Relaxed structures from a DFT study of one NO molecule in organosilicate glass (SiCOH) with one methyl group to three Si (modelled as Si30C10O55H30)

They can include metastable forms, forms that only their symmetry keeps from distorting, and reference structures, such as a clean host or a free molecule. Many lattices were held, and may come from another functional. Learned potentials proposed many of the starting structures, and made any amorphous part.

A cell of the film (10 C, 30 H, 55 O and 30 Si atoms), relaxed in r2SCAN+rVV10:
125
Lattice="11.9381 -0.1924 -0.2767 -0.1928 12.2302 -0.2485 -0.2786 -0.251 11.684" pbc="T T T"
Si 3.568 7.638 -0.199
C 9.134 9.688 -0.219
O 3.021 9.159 -0.093
O 5.817 3.07 0.005
O 1.296 11.104 -0.01
O 3.371 4.121 0.079
O 0.782 4.541 0.131
H 0.15 1.537 0.239
O 2.412 6.585 0.189
Si 7.439 10.198 0.249
Si 4.256 2.786 0.332
Si 2.208 5.056 0.721
O 10.326 5.062 0.684
H 9.77 9.692 0.669
O 7.73 4.673 0.838
O 4.828 7.39 0.763
O 7.436 11.623 1.058
C 0.598 1.398 1.226
H 1.484 2.035 1.282
O 6.807 9.089 1.257
Si 0.864 11.889 1.336
H 11.73 7.678 1.6
H 11.829 1.567 1.702
H 9.459 2.18 1.688
Si 9.119 4.624 1.68
O 11.567 10.855 1.715
O 4.157 2.459 1.94
Si 5.781 8.019 1.884
H 1.43 8.431 2.263
C 9.45 2.982 2.435
O 6.498 1.429 2.547
O 2.061 11.872 2.466
Si 6.871 -0.132 2.643
C 2.22 4.994 2.561
O 6.605 6.821 2.556
O 5.29 11.275 2.617
C 0.411 8.332 2.654
H 10.42 2.989 2.944
H 2.066 3.971 2.92
O 8.979 5.738 2.866
Si 11.672 9.761 2.919
H 3.179 5.347 2.956
H 1.43 5.626 2.976
O 4.85 8.709 3.018
Si 5.26 2.309 3.102
H 8.684 2.73 3.175
O 5.877 3.742 3.543
H 0.454 7.655 3.515
O 10.158 9.602 3.463
Si 7.772 6.514 3.616
Si 4.85 10.159 3.716
O 7.613 11.855 3.701
Si 2.092 11.418 4.029
O 8.327 7.875 4.258
O 3.38 10.469 4.279
O 0.721 10.613 4.339
O 4.613 1.643 4.428
Si 9.394 8.982 4.733
O 7.133 5.642 4.821
O 5.956 10.195 4.912
Si 6.265 4.302 5.011
Si 7.311 11.086 5.094
H 10.214 5.236 5.154
O 2.424 0.47 5.27
O 8.575 10.165 5.467
Si 3.733 1.293 5.742
O 10.481 8.35 5.727
O 7.192 3.186 5.784
O 4.883 4.613 5.813
C 10.154 5.526 6.208
O 7.258 -0.095 6.542
O 3.297 2.639 6.529
H 9.098 5.625 6.477
O 0.716 7.103 6.451
Si 11.057 7.086 6.549
O 4.626 0.369 6.729
H 10.573 4.708 6.805
O 2.407 5.082 6.836
Si 3.736 4.157 6.876
H 7.412 9.025 7.282
Si 7.398 3.052 7.395
Si 1.882 6.51 7.409
Si 6.044 0.379 7.509
O 3.175 7.495 7.461
O 6.375 1.906 7.944
O 8.878 2.725 7.968
O 6.997 4.514 7.955
O 10.948 7.484 8.13
O 5.608 6.674 8.282
C 7.624 9.366 8.298
H 2.193 9.663 8.329
H 8.489 10.032 8.257
O 4.395 4.307 8.361
O 5.786 11.63 8.537
Si 4.351 7.665 8.566
O 4.834 9.191 8.587
Si 5.749 5.133 8.763
H 1.171 11.02 8.799
O 1.218 6.403 8.902
H 7.907 8.478 8.872
Si 6.109 10.105 9.03
C 2.017 10.398 9.118
H 2.898 11.041 9.176
H 10.438 0.419 9.435
H 8.689 0.145 9.521
Si 9.157 2.522 9.586
Si -0.025 7.202 9.622
C 9.512 0.751 9.916
H 3.663 1.373 9.922
O 3.762 7.151 9.97
O 10.368 3.49 10.062
O 6.074 4.994 10.337
O 11.098 6.017 10.312
O 7.804 2.96 10.376
O 0.426 8.499 10.468
Si 1.556 9.654 10.735
O 6.174 10.125 10.651
H 9.318 10.103 10.731
H 9.583 0.551 10.991
H 2.376 0.904 11.042
C 3.441 1.131 10.968
Si 10.985 4.598 11.071
H 8.857 8.422 11.052
H 4.008 0.229 11.229
Si 6.72 3.799 11.235

A cell of the film with one added NO (10 C, 30 H, 1 N, 56 O and 30 Si atoms, net moment 1 μB), relaxed in r2SCAN+rVV10:
127
Lattice="12.0068 0.1741 -0.2064 0.1736 11.9403 -0.0098 -0.2065 -0.0116 12.2432" pbc="T T T"
H 2.82 0.507 0.046
O 8.921 1.983 -0.006
C 11.211 0.298 0.098
H 2.759 9.442 0.081
O 6.753 3.482 0.243
O 8.795 8.686 0.169
O 8.698 11.315 0.245
H 11.865 1.141 0.337
Si 8.347 3.429 0.438
O 6.491 9.977 0.363
Si 3.102 4.955 0.501
H 11.792 11.337 0.56
Si 9.495 0.612 0.651
Si 8.041 9.959 0.822
Si 5.038 9.534 0.927
O 3.526 6.262 1.341
O 2.466 3.88 1.532
O 5.293 8.131 1.713
O 8.701 3.724 1.974
O 4.575 10.62 2.057
O 9.413 0.757 2.276
H 1.631 0.936 2.296
O 4.373 2.257 2.306
Si 4.523 6.911 2.42
O 8.211 9.858 2.432
O 6.812 1.232 2.743
Si 2.945 2.941 2.76
O 5.635 5.838 2.905
H 11.599 8.998 2.984
C 1.672 1.664 3.113
H 0.675 2.097 3.23
Si 8.299 1.027 3.409
Si 5.382 1.613 3.397
H 11.296 4.137 3.379
Si 8.875 3.852 3.578
H 0.53 10.284 3.56
H 10.48 5.674 3.659
O 3.669 7.433 3.688
C 11.779 9.767 3.742
Si 4.793 10.719 3.658
H 10.854 10.332 3.883
H 1.918 1.125 4.034
C 10.496 4.617 3.951
Si 7.813 10.182 3.964
O 4.641 0.333 4.056
O 3.282 3.826 4.11
O 6.205 10.061 4.114
O 8.713 2.352 4.221
O 7.656 4.71 4.181
Si 6.396 5.672 4.329
O 3.589 9.976 4.431
O 8.36 11.663 4.358
O 5.565 2.647 4.628
O 6.944 7.092 4.826
H 11.075 2.111 4.908
Si 3.372 8.436 4.917
H 10.752 4.57 5.012
O 8.483 9.164 5.021
H 11.804 0.505 5.066
Si 4.486 3.717 5.209
O 5.304 5.1 5.393
O 1.853 8.262 5.392
Si 0.348 8.851 5.526
C 11.219 1.27 5.585
H 10.238 0.847 5.818
O 11.44 7.751 5.753
Si 7.826 7.941 5.867
O 4.37 8.124 6.133
O 9.018 7.088 6.537
O 3.919 3.268 6.646
O 0.324 9.992 6.698
Si 10.587 7.055 6.926
O 1.542 2.22 6.955
O 6.84 8.466 7.023
O 3.659 0.646 7.073
O 11.019 5.501 7.133
O 6.891 0.856 7.233
Si 0.08 1.596 7.316
Si 3.082 2.132 7.423
Si 5.264 8.655 7.378
N 7.968 0.532 7.538
O 5.06 10.265 7.569
O 11.289 2.94 7.928
O 2.517 10.52 8.077
Si 0.903 10.629 8.066
Si 3.939 11.304 8.057
O 0.289 0.247 8.243
O 10.828 7.883 8.297
Si 11.166 4.478 8.394
H 4.832 6.62 8.607
H 8.268 9.317 8.692
C 4.765 7.684 8.851
O 3.205 2.345 9.025
H 5.294 4.359 9.028
H 3.72 7.9 9.1
O 9.855 4.668 9.344
O 0.347 9.761 9.316
H 6.913 3.768 9.421
O 0.468 4.753 9.466
Si 11.65 8.548 9.531
O 4.282 11.871 9.543
H 5.382 7.872 9.733
C 8.041 9.52 9.739
C 6.059 4.334 9.812
H 6.961 9.431 9.877
H 8.306 10.561 9.95
H 6.398 5.357 10.003
O 0.752 7.296 10.242
Si 3.66 1.347 10.253
O 8.841 6.846 10.523
Si 0.55 5.759 10.745
O 10.596 8.835 10.717
Si 9.646 5.462 10.753
H 1.46 0.513 10.938
Si 9.012 8.437 10.854
O 4.932 2.008 11.002
H 3.63 10.163 11.119
H 11.204 12.074 11.247
Si 5.408 3.532 11.333
O 11.137 5.802 11.329
C 2.272 1.067 11.419
H 3.62 8.408 11.364
O 1.763 5.361 11.69
H 1.866 2.019 11.778
O 8.838 4.547 11.775
O 4.143 4.352 11.937
C 3.549 9.374 11.871

A cell of the film with one added NO (10 C, 30 H, 1 N, 56 O and 30 Si atoms, net moment 1 μB), relaxed in r2SCAN+rVV10:
127
Lattice="12.0068 0.1741 -0.2064 0.1736 11.9403 -0.0098 -0.2065 -0.0116 12.2432" pbc="T T T"
H 2.801 0.518 0.041
O 8.929 1.987 -0.003
C 11.215 0.298 0.101
H 2.76 9.452 0.087
O 6.751 3.474 0.236
O 8.797 8.69 0.17
O 8.701 11.32 0.249
H 11.869 1.143 0.334
Si 8.344 3.43 0.438
O 6.493 9.978 0.364
Si 3.106 4.954 0.498
H 11.797 11.34 0.566
Si 9.499 0.616 0.655
Si 8.043 9.963 0.824
Si 5.041 9.538 0.932
O 3.532 6.258 1.343
O 2.474 3.874 1.526
O 5.292 8.134 1.717
O 8.686 3.725 1.978
O 4.583 10.624 2.064
O 9.419 0.763 2.28
H 1.631 0.934 2.296
O 4.38 2.252 2.307
Si 4.526 6.91 2.422
O 8.212 9.862 2.434
O 6.817 1.226 2.747
Si 2.951 2.937 2.756
O 5.641 5.841 2.908
H 11.607 8.985 2.981
C 1.677 1.663 3.112
H 0.681 2.098 3.234
Si 8.305 1.027 3.414
Si 5.387 1.61 3.401
H 11.295 4.13 3.369
Si 8.873 3.854 3.58
H 10.485 5.67 3.646
H 0.535 10.274 3.557
O 3.672 7.431 3.692
C 11.784 9.756 3.738
Si 4.798 10.721 3.665
C 10.498 4.615 3.943
H 10.857 10.32 3.875
H 1.925 1.124 4.033
Si 7.82 10.185 3.968
O 4.643 0.334 4.064
O 3.287 3.825 4.104
O 6.211 10.065 4.122
O 8.713 2.354 4.226
O 7.661 4.716 4.192
Si 6.397 5.675 4.334
O 3.593 9.975 4.433
O 8.375 11.662 4.36
O 5.573 2.65 4.626
O 6.941 7.096 4.834
H 11.066 2.105 4.909
Si 3.376 8.436 4.921
H 10.759 4.572 5.003
O 8.493 9.159 5.016
H 11.802 0.502 5.069
Si 4.488 3.716 5.206
O 5.303 5.1 5.395
O 1.858 8.261 5.397
Si 0.35 8.845 5.525
C 11.215 1.266 5.588
H 10.236 0.836 5.821
O 11.443 7.743 5.754
Si 7.829 7.945 5.869
O 4.375 8.128 6.137
O 9.018 7.087 6.539
O 3.918 3.261 6.639
O 0.318 9.988 6.695
Si 10.588 7.05 6.926
O 1.532 2.236 6.955
O 6.846 8.481 7.023
O 3.627 0.639 7.069
O 11.016 5.495 7.134
N 6.86 0.845 7.162
Si 0.077 1.597 7.317
Si 3.074 2.133 7.419
Si 5.271 8.664 7.379
O 7.912 0.567 7.58
O 5.06 10.276 7.568
O 11.278 2.935 7.931
O 2.513 10.498 8.075
Si 0.9 10.623 8.063
Si 3.925 11.301 8.055
O 0.298 0.245 8.238
O 10.828 7.879 8.298
Si 11.161 4.474 8.397
H 4.845 6.63 8.614
H 8.273 9.333 8.693
C 4.776 7.695 8.855
O 3.205 2.349 9.02
H 5.302 4.331 9.012
H 3.731 7.91 9.106
O 9.851 4.67 9.347
O 0.339 9.761 9.314
H 6.916 3.74 9.419
O 0.463 4.749 9.469
Si 11.649 8.545 9.531
O 4.265 11.87 9.54
H 5.394 7.886 9.736
C 8.045 9.53 9.741
C 6.062 4.313 9.8
H 6.965 9.444 9.878
H 6.403 5.337 9.982
H 8.313 10.569 9.962
Si 3.65 1.349 10.249
O 0.752 7.294 10.242
O 8.837 6.849 10.524
Si 0.548 5.757 10.747
O 10.596 8.832 10.717
Si 9.643 5.465 10.756
H 1.443 0.521 10.931
Si 9.011 8.44 10.855
O 4.92 2.003 11.005
H 3.633 10.168 11.124
Si 5.406 3.525 11.326
O 11.134 5.803 11.33
H 11.206 12.069 11.251
C 2.256 1.075 11.411
H 3.617 8.414 11.372
O 1.762 5.362 11.692
H 1.853 2.029 11.766
O 8.835 4.553 11.78
O 4.146 4.356 11.926
C 3.549 9.381 11.878

A cell of the film with one added NO (10 C, 30 H, 1 N, 56 O and 30 Si atoms, net moment 1 μB), relaxed in r2SCAN+rVV10:
127
Lattice="12.0068 0.1741 -0.2064 0.1736 11.9403 -0.0098 -0.2065 -0.0116 12.2432" pbc="T T T"
H 2.801 0.512 0.037
O 8.923 1.949 -0.02
H 2.774 9.435 0.047
C 11.243 0.293 0.137
O 6.756 3.455 0.22
O 8.789 8.656 0.169
O 8.734 11.281 0.239
H 11.873 1.162 0.352
Si 8.349 3.401 0.415
O 6.503 9.982 0.364
Si 3.1 4.957 0.483
H 11.835 11.366 0.648
Si 9.512 0.589 0.652
Si 8.053 9.939 0.823
Si 5.045 9.537 0.911
O 3.52 6.274 1.31
O 2.462 3.892 1.524
O 5.292 8.135 1.702
O 8.708 3.706 1.947
O 4.566 10.623 2.036
O 9.406 0.747 2.273
H 1.638 0.935 2.284
O 4.37 2.266 2.292
Si 4.511 6.916 2.398
O 8.219 9.847 2.434
O 6.806 1.231 2.728
Si 2.941 2.947 2.747
O 5.615 5.838 2.887
H 11.587 9.008 2.961
C 1.669 1.669 3.096
H 0.669 2.099 3.201
Si 8.29 1.024 3.401
Si 5.375 1.613 3.382
H 11.291 4.138 3.362
H 0.518 10.293 3.542
Si 8.87 3.848 3.553
H 10.471 5.674 3.632
Si 4.782 10.72 3.637
O 3.649 7.437 3.662
C 11.766 9.775 3.721
C 10.487 4.619 3.929
H 10.84 10.341 3.859
O 4.629 0.334 4.035
H 1.907 1.138 4.024
Si 7.803 10.181 3.961
O 3.279 3.825 4.102
O 7.644 4.706 4.138
O 6.193 10.06 4.094
O 8.709 2.352 4.206
Si 6.387 5.671 4.304
O 3.576 9.979 4.408
O 8.346 11.664 4.353
O 5.561 2.641 4.618
O 6.942 7.089 4.799
H 11.075 2.102 4.88
Si 3.355 8.439 4.893
H 11.795 0.493 5.041
H 10.738 4.577 4.991
O 8.466 9.165 5.025
Si 4.485 3.714 5.198
O 5.305 5.097 5.377
O 1.836 8.267 5.37
Si 0.331 8.855 5.504
C 11.216 1.263 5.56
O 11.421 7.755 5.726
H 10.232 0.844 5.791
Si 7.811 7.932 5.856
O 4.352 8.122 6.107
O 9.006 7.079 6.522
O 3.921 3.263 6.636
O 0.304 9.989 6.682
O 1.553 2.189 6.923
Si 10.577 7.055 6.903
O 6.816 8.435 7.015
O 3.685 0.636 7.067
O 11.02 5.503 7.105
Si 0.083 1.588 7.288
Si 3.09 2.118 7.407
Si 5.242 8.632 7.365
O 5.044 10.24 7.578
O 11.301 2.947 7.884
Si 0.886 10.625 8.05
O 2.499 10.522 8.053
Si 3.93 11.29 8.052
O 0.269 0.243 8.225
O 10.82 7.88 8.275
Si 11.17 4.479 8.363
H 4.77 6.584 8.561
H 8.228 9.305 8.697
C 4.723 7.645 8.821
O 8.289 1.502 8.865
O 3.195 2.335 9.009
H 5.275 4.354 9.019
H 3.683 7.878 9.074
O 9.858 4.66 9.313
O 0.331 9.758 9.3
H 6.898 3.77 9.397
O 0.469 4.756 9.437
N 9.198 1.113 9.48
Si 11.633 8.544 9.515
O 4.257 11.857 9.541
H 5.342 7.807 9.707
C 7.991 9.482 9.748
C 6.044 4.328 9.798
H 6.915 9.345 9.88
H 6.378 5.351 9.994
H 8.216 10.529 9.979
Si 3.643 1.34 10.243
O 0.736 7.295 10.231
O 8.835 6.821 10.516
Si 9.647 5.439 10.729
Si 0.547 5.752 10.724
O 10.572 8.828 10.694
Si 8.993 8.413 10.849
H 1.438 0.521 10.932
O 4.917 1.998 10.99
H 3.651 10.161 11.093
Si 5.403 3.519 11.319
O 11.136 5.78 11.308
H 3.647 8.406 11.34
H 11.258 12.024 11.295
C 2.254 1.072 11.41
O 8.844 4.506 11.738
O 1.766 5.353 11.662
H 1.854 2.027 11.768
C 3.568 9.372 11.845
O 4.147 4.344 11.934

A cell of the film with one added NO (10 C, 30 H, 1 N, 56 O and 30 Si atoms, net moment 1 μB), relaxed in r2SCAN+rVV10:
127
Lattice="12.0068 0.1741 -0.2064 0.1736 11.9403 -0.0098 -0.2065 -0.0116 12.2432" pbc="T T T"
O 8.883 1.967 -0.026
C 11.209 0.335 0.069
H 2.869 0.497 0.066
H 2.766 9.434 0.059
O 6.736 3.491 0.242
O 8.788 8.666 0.153
O 8.716 11.294 0.218
H 11.843 1.194 0.308
Si 8.331 3.422 0.421
O 6.496 9.976 0.352
Si 3.086 4.945 0.498
H 11.815 11.383 0.524
Si 9.488 0.608 0.629
Si 8.047 9.947 0.806
Si 5.043 9.529 0.912
O 3.535 6.261 1.31
O 2.451 3.892 1.554
O 5.297 8.13 1.704
O 8.709 3.717 1.952
O 4.574 10.619 2.037
O 9.404 0.749 2.253
H 1.633 0.938 2.29
O 4.37 2.269 2.311
Si 4.521 6.907 2.401
O 8.221 9.856 2.416
O 6.809 1.24 2.738
Si 2.939 2.944 2.771
O 5.626 5.831 2.893
H 11.6 9.001 2.97
C 1.671 1.66 3.113
H 0.672 2.09 3.232
Si 8.299 1.024 3.394
Si 5.378 1.613 3.396
H 11.296 4.151 3.36
H 0.534 10.285 3.548
Si 8.877 3.848 3.557
H 10.47 5.682 3.642
Si 4.794 10.714 3.638
O 3.656 7.427 3.663
C 11.782 9.769 3.729
C 10.492 4.625 3.932
Si 7.816 10.179 3.948
H 10.857 10.336 3.871
O 4.638 0.327 4.04
H 1.917 1.115 4.03
O 3.276 3.819 4.126
O 6.207 10.057 4.09
O 8.729 2.347 4.202
O 7.646 4.693 4.154
Si 6.394 5.664 4.312
O 8.362 11.661 4.342
O 3.591 9.969 4.409
O 5.56 2.633 4.64
O 6.953 7.082 4.802
H 11.085 2.104 4.892
Si 3.371 8.43 4.896
H 11.817 0.498 5.049
H 10.747 4.578 4.993
O 8.484 9.157 5.002
Si 4.487 3.712 5.218
O 5.309 5.095 5.386
O 1.855 8.261 5.38
Si 0.349 8.849 5.513
C 11.231 1.262 5.568
O 11.441 7.746 5.734
H 10.25 0.835 5.795
Si 7.828 7.933 5.847
O 4.374 8.113 6.105
O 9.021 7.081 6.517
O 3.924 3.272 6.66
O 0.322 9.985 6.689
Si 10.59 7.05 6.907
O 1.554 2.201 6.952
O 6.838 8.45 7.004
O 3.686 0.645 7.071
O 11.024 5.496 7.114
Si 0.087 1.586 7.304
Si 3.094 2.124 7.427
Si 5.263 8.642 7.356
O 5.056 10.25 7.553
O 11.291 2.937 7.901
Si 3.946 11.295 8.048
O 2.515 10.526 8.063
Si 0.901 10.622 8.057
O 0.277 0.238 8.235
O 10.831 7.877 8.278
Si 11.165 4.471 8.374
H 4.802 6.607 8.579
H 8.254 9.32 8.679
N 7.854 1.309 8.838
C 4.75 7.672 8.825
O 3.206 2.326 9.031
H 5.258 4.38 9.038
H 3.708 7.903 9.073
O 8.932 1.052 9.197
O 9.849 4.658 9.317
O 0.35 9.749 9.305
H 6.887 3.81 9.411
O 0.462 4.744 9.454
Si 11.645 8.538 9.518
O 4.29 11.851 9.537
H 5.368 7.849 9.709
C 8.019 9.502 9.728
C 6.028 4.357 9.816
H 6.94 9.396 9.859
H 6.35 5.382 10.023
H 8.269 10.542 9.959
O 0.742 7.285 10.237
Si 3.677 1.326 10.253
O 8.829 6.831 10.499
Si 9.633 5.447 10.728
Si 0.537 5.747 10.737
O 10.582 8.826 10.695
Si 9 8.421 10.835
H 1.491 0.476 10.974
O 4.956 1.991 10.987
H 3.642 10.142 11.094
H 11.026 0.178 11.226
Si 5.396 3.525 11.328
O 11.12 5.788 11.312
C 2.304 1.043 11.437
H 3.629 8.389 11.357
O 8.823 4.527 11.743
O 1.742 5.347 11.691
H 1.894 1.995 11.792
O 4.109 4.308 11.932
C 3.557 9.361 11.854

A cell of the film with one added NO (10 C, 30 H, 1 N, 56 O and 30 Si atoms, net moment 1 μB), relaxed in r2SCAN+rVV10:
127
Lattice="12.0068 0.1741 -0.2064 0.1736 11.9403 -0.0098 -0.2065 -0.0116 12.2432" pbc="T T T"
C 11.196 0.293 0.049
O 8.897 1.965 -0.045
H 2.792 0.486 0.054
O 8.772 8.666 0.138
H 2.745 9.403 0.073
O 8.687 11.294 0.205
H 11.846 1.136 0.301
O 6.735 3.466 0.264
O 6.475 9.968 0.35
Si 8.335 3.414 0.407
Si 3.073 4.942 0.526
H 11.781 11.328 0.499
Si 9.479 0.595 0.608
Si 8.029 9.943 0.795
Si 5.025 9.519 0.916
O 3.5 6.258 1.349
O 2.443 3.875 1.569
O 5.284 8.116 1.7
O 8.744 3.717 1.929
O 4.56 10.603 2.049
O 9.405 0.734 2.233
H 1.62 0.93 2.305
O 4.37 2.26 2.316
Si 4.51 6.905 2.417
O 8.213 9.847 2.404
O 6.812 1.233 2.728
Si 2.939 2.928 2.784
O 5.617 5.828 2.901
H 11.621 9.007 2.975
C 1.674 1.644 3.134
H 0.679 2.076 3.272
Si 8.305 1.011 3.377
Si 5.385 1.605 3.395
H 11.312 4.153 3.402
Si 8.888 3.842 3.536
H 10.47 5.683 3.643
H 0.549 10.293 3.558
Si 4.796 10.706 3.647
O 3.667 7.435 3.688
C 11.797 9.775 3.735
C 10.488 4.629 3.944
Si 7.819 10.168 3.939
H 10.87 10.339 3.872
O 4.649 0.319 4.044
H 1.932 1.09 4.043
O 3.282 3.804 4.138
O 7.639 4.67 4.122
O 6.211 10.045 4.091
O 8.74 2.338 4.175
Si 6.398 5.651 4.311
O 8.367 11.65 4.329
O 3.597 9.974 4.436
O 5.572 2.623 4.64
O 6.969 7.06 4.81
H 11.065 2.121 4.925
Si 3.378 8.435 4.921
H 10.708 4.592 5.013
O 8.492 9.142 4.988
H 11.776 0.504 5.056
Si 4.497 3.698 5.224
O 5.32 5.08 5.391
O 1.861 8.264 5.401
Si 0.355 8.854 5.521
C 11.212 1.272 5.592
O 11.445 7.752 5.735
H 10.228 0.861 5.835
Si 7.841 7.925 5.847
O 4.378 8.116 6.132
O 9.035 7.083 6.528
O 3.939 3.255 6.667
O 0.321 9.989 6.699
O 1.565 2.187 6.946
N 8.183 3.784 6.896
Si 10.604 7.05 6.911
O 6.852 8.457 6.997
O 3.697 0.632 7.089
O 7.745 2.734 7.147
O 11.053 5.5 7.114
Si 0.095 1.584 7.314
Si 3.101 2.112 7.433
Si 5.282 8.636 7.375
O 5.069 10.241 7.594
O 11.314 2.937 7.921
O 2.521 10.511 8.068
Si 0.907 10.619 8.067
Si 3.949 11.284 8.07
O 0.292 0.237 8.247
O 10.849 7.873 8.285
Si 11.179 4.476 8.375
H 4.867 6.584 8.584
H 8.254 9.315 8.663
C 4.797 7.646 8.84
O 3.201 2.323 9.037
H 5.282 4.325 9.045
H 3.752 7.855 9.095
O 9.851 4.665 9.305
O 0.357 9.749 9.317
H 6.897 3.756 9.478
O 0.467 4.75 9.469
Si 11.653 8.538 9.53
O 4.272 11.849 9.562
H 5.416 7.827 9.722
C 8.032 9.519 9.711
C 6.031 4.316 9.844
H 6.952 9.436 9.852
H 8.302 10.558 9.925
H 6.356 5.343 10.035
Si 3.646 1.326 10.269
O 0.745 7.286 10.264
O 8.825 6.839 10.482
Si 9.623 5.452 10.716
O 10.582 8.828 10.699
Si 0.532 5.747 10.756
Si 8.997 8.428 10.824
H 1.437 0.495 10.942
O 4.908 1.988 11.033
H 3.604 10.149 11.116
H 11.192 12.085 11.196
O 11.106 5.786 11.316
H 3.62 8.393 11.348
C 2.25 1.046 11.426
Si 5.38 3.513 11.363
O 8.796 4.528 11.715
O 1.729 5.337 11.716
H 1.845 2 11.784
C 3.535 9.353 11.863
O 4.114 4.329 11.968

A cell of the film with one added NO (10 C, 30 H, 1 N, 56 O and 30 Si atoms, net moment 1 μB), relaxed in r2SCAN+rVV10:
127
Lattice="12.0068 0.1741 -0.2064 0.1736 11.9403 -0.0098 -0.2065 -0.0116 12.2432" pbc="T T T"
O 8.915 1.967 -0.045
C 11.204 0.283 0.064
H 2.811 0.491 0.054
O 8.784 8.673 0.147
H 2.749 9.414 0.08
O 8.688 11.3 0.214
H 11.857 1.126 0.31
O 6.743 3.456 0.251
Si 8.342 3.412 0.408
O 6.481 9.966 0.354
Si 3.085 4.942 0.515
H 11.785 11.32 0.52
Si 9.488 0.597 0.616
Si 8.034 9.947 0.803
Si 5.03 9.524 0.922
O 3.508 6.259 1.339
O 2.456 3.875 1.558
O 5.284 8.122 1.709
O 8.736 3.709 1.934
O 4.57 10.61 2.055
O 9.408 0.741 2.24
H 1.622 0.935 2.315
O 4.376 2.258 2.321
Si 4.509 6.906 2.417
O 8.215 9.851 2.412
O 6.814 1.23 2.739
Si 2.946 2.934 2.78
O 5.615 5.83 2.904
H 11.618 8.992 2.974
C 1.676 1.656 3.138
H 0.682 2.093 3.269
Si 8.307 1.014 3.385
Si 5.387 1.603 3.404
H 11.307 4.161 3.375
Si 8.886 3.844 3.538
H 10.467 5.687 3.643
H 0.542 10.282 3.556
O 3.656 7.432 3.685
C 11.792 9.762 3.733
Si 4.8 10.708 3.654
C 10.491 4.63 3.934
Si 7.823 10.172 3.947
H 10.863 10.323 3.868
O 4.648 0.32 4.055
H 1.929 1.11 4.052
O 3.291 3.818 4.129
O 7.644 4.683 4.121
O 6.215 10.05 4.1
O 8.737 2.343 4.183
Si 6.4 5.657 4.312
O 8.375 11.653 4.336
O 3.599 9.97 4.436
O 5.572 2.625 4.647
O 6.965 7.068 4.811
H 11.076 2.117 4.914
Si 3.375 8.431 4.92
H 10.728 4.585 5
O 8.496 9.145 4.995
H 11.76 0.49 5.066
Si 4.497 3.705 5.224
O 5.327 5.082 5.396
O 1.859 8.264 5.404
Si 0.35 8.847 5.521
C 11.204 1.272 5.591
O 11.444 7.743 5.739
H 10.212 0.88 5.831
Si 7.839 7.928 5.85
O 4.378 8.109 6.128
O 9.028 7.081 6.53
O 3.925 3.265 6.662
O 0.312 9.985 6.695
O 1.552 2.194 6.943
O 8.107 3.657 6.91
Si 10.598 7.044 6.914
O 6.849 8.46 7
O 3.685 0.64 7.078
N 7.657 2.593 7.061
O 11.036 5.491 7.116
Si 0.086 1.585 7.313
Si 3.09 2.119 7.427
Si 5.278 8.642 7.37
O 5.062 10.249 7.574
O 11.303 2.933 7.926
O 2.516 10.513 8.055
Si 0.903 10.618 8.06
Si 3.943 11.29 8.056
O 0.286 0.235 8.242
O 10.847 7.868 8.287
Si 11.173 4.472 8.381
H 4.85 6.601 8.597
H 8.255 9.314 8.671
C 4.788 7.665 8.843
O 3.192 2.327 9.03
H 5.299 4.328 9.032
H 3.744 7.884 9.097
O 9.853 4.664 9.318
O 0.358 9.746 9.312
H 6.918 3.778 9.472
O 0.466 4.75 9.464
Si 11.655 8.536 9.527
O 4.269 11.852 9.548
H 5.408 7.851 9.723
C 8.036 9.519 9.719
C 6.042 4.327 9.836
H 6.956 9.436 9.863
H 8.306 10.56 9.93
H 6.355 5.357 10.031
Si 3.647 1.328 10.258
O 0.749 7.285 10.258
O 8.833 6.842 10.494
Si 9.631 5.454 10.727
O 10.589 8.83 10.7
Si 0.538 5.745 10.751
Si 9.004 8.431 10.832
H 1.447 0.49 10.949
O 4.915 1.992 11.01
H 3.61 10.158 11.123
H 11.201 12.068 11.211
Si 5.39 3.514 11.348
O 11.117 5.787 11.32
C 2.26 1.048 11.426
H 3.621 8.402 11.354
O 8.806 4.534 11.73
O 1.741 5.335 11.704
H 1.854 2 11.783
C 3.539 9.362 11.869
O 4.126 4.33 11.958
